Relaxed surfaces of BeTe (P4/nmm)

Miller indices refer to the conventional cell with roughly a = 3.8 Å, c = 6.2 Å. A slab's termination, or an adsorbate's site, needn't be the most stable one. Unless it was free, the lattice is the bulk crystal's, which may come from another functional.

A (001) slab (6 Be and 6 Te atoms), relaxed in r2SCAN+rVV10:
12
Lattice="3.9065 0 0 0 3.9065 0 0 0 29.7936" pbc="T T F"
Te 0.977 0.977 7.128
Be 2.93 0.977 8.649
Be 0.977 2.93 8.649
Te 2.93 2.93 10.171
Te 0.977 0.977 13.375
Be 2.93 0.977 14.897
Be 0.977 2.93 14.897
Te 2.93 2.93 16.418
Te 0.977 0.977 19.623
Be 2.93 0.977 21.144
Be 0.977 2.93 21.144
Te 2.93 2.93 22.665
